Relaxed structures from a DFT study of the gas-phase ligand exchange MoCl4 + SiH3N(CH3)2 → Mo(N(CH3)2)Cl3 + SiH3Cl

They can include metastable forms and fragments. Learned potentials proposed many of the starting structures.

The reactants' complex (2 C, 4 Cl, 9 H, 1 Mo, 1 N and 1 Si atoms, triplet), relaxed in ωB97X-D3(BJ):
18
pbc="F F F"
Mo -0.91 -0.861 -1.592
Cl 1.107 -1.008 -2.579
Cl -1.572 -2.355 -0.035
Cl -2.009 -1.905 -3.303
Cl -2.044 1.065 -1.813
C 0.773 1.448 -0.222
H 1.385 1.327 -1.127
H -0.038 2.154 -0.436
H 1.401 1.86 0.585
N 0.215 0.13 0.18
C 1.334 -0.726 0.656
H 1.778 -0.308 1.576
H 0.968 -1.739 0.864
H 2.112 -0.778 -0.116
Si -0.928 0.358 1.557
H -2.293 0.619 1.069
H -0.418 1.541 2.299
H -0.861 -0.823 2.436
